Relaxed structures: Pmmn Cu3Al(100) on R-3m B(11-20)

3 cells of Cu3Al(100) on 2 of B(11-20), with [010] along [1-10-1]; the film is strained by +4.8% and −1.8% in the plane and −0.9% along its normal. The learned potential PET-MAD placed the film on the substrate, for up to three pairs of terminations. DFT then relaxed up to 6 Å on each side of the interface, with the rest of the substrate held and the rest of the film rigid, and the same atoms of each slab alone.

The interface (18 Al, 168 B and 54 Cu atoms), relaxed in r2SCAN+rVV10:
240
Lattice="5.0373 0 0 0.5575 14.0382 0 0 0 43.2" pbc="T T F"
B 0.835 3.04 7.179
B 4.486 3.967 7.173
B 1.114 10.059 7.179
B 4.765 10.986 7.173
B 4.484 2.414 7.698
B 0.832 4.593 7.701
B 4.763 9.433 7.698
B 1.11 11.612 7.701
B 0.917 1.841 8.529
B 1.855 3.441 8.493
B 3.467 3.571 8.491
B 4.403 5.17 8.525
B 1.196 8.861 8.529
B 2.133 10.46 8.493
B 3.746 10.59 8.491
B 4.682 12.19 8.525
B 1.769 0.564 9.37
B 4.357 2.305 9.372
B 0.964 4.705 9.376
B 3.55 6.45 9.373
B 2.048 7.583 9.37
B 4.636 9.324 9.372
B 1.242 11.724 9.376
B 3.829 13.469 9.373
B 0.875 2.989 9.923
B 4.447 4.022 9.916
B 1.154 10.008 9.923
B 4.725 11.041 9.916
B 3.358 1.127 9.988
B 1.964 5.889 9.985
B 3.636 8.146 9.988
B 2.243 12.908 9.985
B 0.84 0.085 10.874
B 1.862 1.534 10.873
B 3.457 5.478 10.875
B 4.479 6.931 10.877
B 1.119 7.104 10.874
B 2.14 8.554 10.873
B 3.736 12.497 10.875
B 4.758 13.95 10.877
B 3.372 1.17 11.745
B 1.945 5.848 11.742
B 3.651 8.189 11.745
B 2.224 12.867 11.742
B 0.859 2.991 11.87
B 4.457 4.028 11.87
B 1.138 10.01 11.87
B 4.736 11.047 11.87
B 1.799 0.519 12.308
B 3.517 6.5 12.308
B 2.078 7.538 12.308
B 3.796 13.519 12.308
B 4.334 2.331 12.442
B 0.982 4.688 12.442
B 4.613 9.35 12.442
B 1.261 11.707 12.442
B 0.823 1.96 13.313
B 1.828 3.44 13.313
B 3.488 3.58 13.313
B 4.494 5.06 13.313
B 1.101 8.979 13.313
B 2.107 10.459 13.313
B 3.766 10.599 13.313
B 4.772 12.079 13.313
B 4.334 2.331 14.184
B 0.982 4.688 14.184
B 4.613 9.35 14.184
B 1.261 11.707 14.184
B 1.799 0.519 14.318
B 3.517 6.5 14.318
B 2.078 7.538 14.318
B 3.796 13.519 14.318
B 0.859 2.991 14.756
B 4.457 4.028 14.756
B 1.138 10.01 14.756
B 4.736 11.047 14.756
B 3.361 1.179 14.89
B 1.955 5.84 14.89
B 3.64 8.198 14.89
B 2.234 12.86 14.89
B 0.83 0.07 15.761
B 1.836 1.55 15.761
B 3.481 5.469 15.761
B 4.487 6.949 15.761
B 1.108 7.089 15.761
B 2.114 8.569 15.761
B 3.759 12.488 15.761
B 4.765 13.968 15.761
B 3.361 1.179 16.632
B 1.955 5.84 16.632
B 3.64 8.198 16.632
B 2.234 12.86 16.632
B 0.859 2.991 16.766
B 4.457 4.028 16.766
B 1.138 10.01 16.766
B 4.736 11.047 16.766
B 1.799 0.519 17.204
B 3.517 6.5 17.204
B 2.078 7.538 17.204
B 3.796 13.519 17.204
B 4.334 2.331 17.338
B 0.982 4.688 17.338
B 4.613 9.35 17.338
B 1.261 11.707 17.338
B 0.823 1.96 18.209
B 1.828 3.44 18.209
B 3.488 3.58 18.209
B 4.494 5.06 18.209
B 1.101 8.979 18.209
B 2.107 10.459 18.209
B 3.766 10.599 18.209
B 4.772 12.079 18.209
B 4.334 2.331 19.08
B 0.982 4.688 19.08
B 4.613 9.35 19.08
B 1.261 11.707 19.08
B 1.799 0.519 19.214
B 3.517 6.5 19.214
B 2.078 7.538 19.214
B 3.796 13.519 19.214
B 0.863 2.991 19.658
B 4.459 4.022 19.654
B 1.138 10.017 19.652
B 4.734 11.048 19.656
B 3.368 1.173 19.8
B 1.952 5.847 19.768
B 3.643 8.188 19.769
B 2.226 12.862 19.802
B 3.459 5.462 20.647
B 4.486 6.946 20.64
B 1.11 7.086 20.643
B 2.132 8.569 20.646
B 0.831 0.075 20.671
B 1.851 1.531 20.661
B 3.744 12.505 20.663
B 4.762 13.96 20.671
B 1.94 5.85 21.507
B 3.644 8.179 21.503
B 3.355 1.143 21.567
B 0.841 3.004 21.648
B 4.445 4.006 21.647
B 1.134 10.037 21.63
B 4.747 11.042 21.641
B 2.236 12.892 21.571
B 3.526 6.467 22.103
B 2.061 7.576 22.124
B 1.77 0.569 22.164
B 0.969 4.724 22.238
B 4.626 9.307 22.197
B 3.82 13.463 22.17
B 4.343 2.291 22.26
B 1.254 11.741 22.282
B 0.881 1.871 23.046
B 4.421 5.125 23.03
B 1.163 8.89 22.981
B 4.708 12.155 23.047
B 1.814 3.462 23.085
B 3.469 3.558 23.076
B 2.113 10.458 23.079
B 3.769 10.541 23.063
B 4.696 9.243 23.904
B 4.38 2.321 24.032
B 0.913 4.753 23.987
B 1.203 11.714 24.07
Al 2.783 6.689 24.208
B 1.161 9.909 24.444
B 4.701 10.964 24.43
B 0.889 3.03 24.468
B 4.373 4.101 24.456
Cu 0.558 1.157 25.459
Al 3.103 1.187 25.588
Cu 4.688 12.824 25.595
Cu 2.483 3.918 25.716
Cu 0.918 5.995 25.704
Cu 4.247 8.12 25.65
Cu 2.116 12.975 25.659
Al 2.898 10.684 25.766
Cu 1.792 8.406 25.866
Cu 4.969 3.511 26.275
Cu 5.368 10.423 26.301
Cu 1.615 2.23 27.6
Al 0.739 13.926 27.686
Cu 3.251 13.943 27.74
Cu 3.495 4.625 27.826
Cu 2.239 6.904 27.756
Cu 4.731 6.895 27.78
Cu 3.447 9.223 27.822
Cu 4.063 2.117 27.945
Cu 1.873 11.59 27.909
Cu 4.337 11.722 27.944
Al 1.031 4.714 27.988
Al 0.911 9.088 28.09
Cu 0.594 1.304 29.833
Al 3.075 1.23 29.942
Cu 2.103 3.557 29.893
Cu 4.622 3.643 29.893
Al 3.341 5.956 29.889
Al 3.352 10.628 29.932
Cu 2.278 12.996 29.895
Cu 4.813 13.029 29.927
Cu 0.82 6.043 29.987
Cu 2.149 8.28 29.965
Cu 4.622 8.291 29.972
Cu 0.832 10.686 29.986
Cu 1.808 2.175 31.993
Cu 4.322 2.187 31.989
Al 0.618 4.508 31.99
Cu 3.138 4.505 31.992
Cu 1.994 6.855 31.993
Cu 4.507 6.866 31.989
Al 0.804 9.188 31.99
Cu 3.323 9.184 31.992
Cu 2.18 11.534 31.993
Cu 4.693 11.546 31.989
Al 0.99 13.867 31.99
Cu 3.509 13.864 31.992
Cu 0.581 1.302 34.029
Al 3.104 1.313 34.05
Cu 4.448 3.639 34.044
Cu 1.918 3.66 34.042
Cu 0.767 5.982 34.029
Al 3.29 5.993 34.05
Cu 2.104 8.339 34.042
Cu 4.633 8.319 34.044
Cu 0.953 10.661 34.029
Al 3.475 10.672 34.05
Cu 2.29 13.019 34.042
Cu 4.819 12.998 34.044
Cu 1.776 2.187 36.075
Cu 4.302 2.195 36.089
Cu 3.123 4.53 36.092
Cu 1.962 6.867 36.075
Cu 4.488 6.874 36.089
Cu 3.309 9.21 36.092
Cu 2.148 11.546 36.075
Cu 4.673 11.554 36.089
Cu 3.495 13.889 36.092
Al 0.602 4.538 36.176
Al 0.787 9.218 36.176
Al 0.973 13.897 36.176

The slab of R-3m B(11-20) alone (168 B atoms), relaxed in r2SCAN+rVV10:
168
Lattice="5.0373 0 0 0.5575 14.0382 0 0 0 30.24" pbc="T T F"
B 0.835 3.04 6.54
B 4.486 3.967 6.533
B 1.114 10.059 6.54
B 4.765 10.986 6.533
B 4.484 2.414 7.059
B 0.832 4.593 7.061
B 4.763 9.433 7.059
B 1.11 11.612 7.061
B 0.917 1.841 7.889
B 1.855 3.441 7.854
B 3.467 3.571 7.852
B 4.403 5.17 7.885
B 1.196 8.861 7.889
B 2.133 10.46 7.854
B 3.746 10.59 7.852
B 4.682 12.19 7.885
B 1.769 0.564 8.731
B 4.357 2.305 8.733
B 0.964 4.705 8.737
B 3.55 6.45 8.734
B 2.048 7.583 8.731
B 4.636 9.324 8.733
B 1.242 11.724 8.737
B 3.829 13.469 8.734
B 3.358 1.127 9.348
B 0.875 2.989 9.283
B 4.447 4.022 9.277
B 1.964 5.889 9.346
B 3.636 8.146 9.348
B 1.154 10.008 9.283
B 4.725 11.041 9.277
B 2.243 12.908 9.346
B 0.84 0.085 10.234
B 1.862 1.534 10.234
B 3.457 5.478 10.236
B 4.479 6.931 10.238
B 1.119 7.104 10.234
B 2.14 8.554 10.234
B 3.736 12.497 10.236
B 4.758 13.95 10.238
B 3.372 1.17 11.106
B 1.945 5.848 11.103
B 3.651 8.189 11.106
B 2.224 12.867 11.103
B 0.859 2.991 11.231
B 4.457 4.028 11.231
B 1.138 10.01 11.231
B 4.736 11.047 11.231
B 1.799 0.519 11.669
B 3.517 6.5 11.669
B 2.078 7.538 11.669
B 3.796 13.519 11.669
B 4.334 2.331 11.803
B 0.982 4.688 11.803
B 4.613 9.35 11.803
B 1.261 11.707 11.803
B 0.823 1.96 12.674
B 1.828 3.44 12.674
B 3.488 3.58 12.674
B 4.494 5.06 12.674
B 1.101 8.979 12.674
B 2.107 10.459 12.674
B 3.766 10.599 12.674
B 4.772 12.079 12.674
B 4.334 2.331 13.545
B 0.982 4.688 13.545
B 4.613 9.35 13.545
B 1.261 11.707 13.545
B 1.799 0.519 13.679
B 3.517 6.5 13.679
B 2.078 7.538 13.679
B 3.796 13.519 13.679
B 0.859 2.991 14.117
B 4.457 4.028 14.117
B 1.138 10.01 14.117
B 4.736 11.047 14.117
B 3.361 1.179 14.251
B 1.955 5.84 14.251
B 3.64 8.198 14.251
B 2.234 12.86 14.251
B 0.83 0.07 15.122
B 1.836 1.55 15.122
B 3.481 5.469 15.122
B 4.487 6.949 15.122
B 1.108 7.089 15.122
B 2.114 8.569 15.122
B 3.759 12.488 15.122
B 4.765 13.968 15.122
B 3.361 1.179 15.993
B 1.955 5.84 15.993
B 3.64 8.198 15.993
B 2.234 12.86 15.993
B 0.859 2.991 16.127
B 4.457 4.028 16.127
B 1.138 10.01 16.127
B 4.736 11.047 16.127
B 1.799 0.519 16.565
B 3.517 6.5 16.565
B 2.078 7.538 16.565
B 3.796 13.519 16.565
B 4.334 2.331 16.699
B 0.982 4.688 16.699
B 4.613 9.35 16.699
B 1.261 11.707 16.699
B 0.823 1.96 17.57
B 1.828 3.44 17.57
B 3.488 3.58 17.57
B 4.494 5.06 17.57
B 1.101 8.979 17.57
B 2.107 10.459 17.57
B 3.766 10.599 17.57
B 4.772 12.079 17.57
B 4.334 2.331 18.441
B 0.982 4.688 18.441
B 4.613 9.35 18.441
B 1.261 11.707 18.441
B 1.799 0.519 18.575
B 3.517 6.5 18.575
B 2.078 7.538 18.575
B 3.796 13.519 18.575
B 0.857 2.996 19.011
B 4.459 4.023 19.011
B 1.136 10.015 19.012
B 4.737 11.043 19.011
B 3.369 1.174 19.15
B 1.947 5.846 19.15
B 3.648 8.193 19.15
B 2.226 12.865 19.15
B 0.835 0.076 20.023
B 1.852 1.528 20.02
B 3.464 5.491 20.02
B 4.481 6.943 20.024
B 1.114 7.095 20.023
B 2.131 8.547 20.02
B 3.743 12.51 20.02
B 4.76 13.962 20.024
B 3.351 1.142 20.909
B 1.965 5.877 20.909
B 3.63 8.162 20.909
B 2.244 12.895 20.909
B 0.861 2.989 20.992
B 4.455 4.03 20.992
B 1.139 10.008 20.992
B 4.734 11.049 20.992
B 1.771 0.56 21.521
B 3.545 6.459 21.521
B 2.05 7.579 21.521
B 3.823 13.478 21.521
B 4.342 2.307 21.576
B 0.974 4.712 21.576
B 4.621 9.326 21.576
B 1.253 11.731 21.576
B 0.906 1.841 22.386
B 1.849 3.438 22.426
B 3.467 3.581 22.426
B 4.41 5.178 22.386
B 1.185 8.86 22.386
B 2.128 10.457 22.427
B 3.746 10.6 22.427
B 4.689 12.197 22.386
B 4.501 2.431 23.227
B 0.815 4.588 23.227
B 4.78 9.45 23.227
B 1.094 11.607 23.227
B 0.827 3.055 23.767
B 4.489 3.964 23.767
B 1.106 10.074 23.767
B 4.767 10.983 23.767

The strained slab of Pmmn Cu3Al(100) alone (18 Al and 54 Cu atoms), relaxed in r2SCAN+rVV10:
72
Lattice="5.0373 0 0 0.5575 14.0382 0 0 0 24" pbc="T T F"
Al 3.084 1.175 6.787
Al 3.271 5.854 6.787
Al 3.454 10.534 6.787
Cu 0.562 1.188 6.862
Cu 1.908 3.533 6.884
Cu 4.429 3.526 6.871
Cu 0.749 5.87 6.862
Cu 2.092 8.212 6.884
Cu 4.614 8.207 6.871
Cu 0.933 10.547 6.862
Cu 2.277 12.891 6.884
Cu 4.799 12.885 6.871
Cu 1.779 2.084 8.911
Cu 4.284 2.098 8.91
Al 0.595 4.429 8.912
Cu 3.118 4.437 8.933
Cu 1.967 6.763 8.912
Cu 4.472 6.778 8.91
Al 0.781 9.108 8.912
Cu 3.304 9.117 8.933
Cu 2.151 11.443 8.911
Cu 4.655 11.457 8.91
Al 0.965 13.788 8.912
Cu 3.488 13.796 8.932
Cu 0.56 1.217 10.968
Al 3.078 1.209 10.97
Cu 1.891 3.546 10.968
Cu 4.421 3.534 10.969
Cu 0.747 5.896 10.968
Al 3.264 5.889 10.97
Cu 2.076 8.226 10.968
Cu 4.606 8.213 10.969
Cu 0.931 10.575 10.968
Al 3.449 10.569 10.97
Cu 2.261 12.905 10.968
Cu 4.791 12.893 10.969
Cu 1.779 2.08 13.028
Cu 4.293 2.091 13.023
Al 0.589 4.412 13.025
Cu 3.108 4.409 13.026
Cu 1.965 6.759 13.028
Cu 4.478 6.77 13.023
Al 0.775 9.092 13.025
Cu 3.294 9.088 13.026
Cu 2.151 11.438 13.028
Cu 4.664 11.45 13.023
Al 0.961 13.771 13.025
Cu 3.48 13.768 13.026
Cu 0.552 1.206 15.064
Al 3.075 1.217 15.084
Cu 4.419 3.543 15.079
Cu 1.889 3.564 15.076
Cu 0.738 5.886 15.064
Al 3.26 5.897 15.084
Cu 2.075 8.243 15.076
Cu 4.604 8.223 15.079
Cu 0.924 10.565 15.064
Al 3.446 10.576 15.084
Cu 2.261 12.923 15.076
Cu 4.79 12.902 15.079
Cu 1.747 2.091 17.109
Cu 4.273 2.099 17.123
Cu 3.095 4.434 17.126
Cu 1.933 6.771 17.109
Cu 4.459 6.778 17.123
Cu 3.28 9.114 17.126
Cu 2.119 11.45 17.109
Cu 4.645 11.458 17.123
Cu 3.466 13.793 17.126
Al 0.573 4.442 17.21
Al 0.758 9.122 17.21
Al 0.944 13.801 17.21
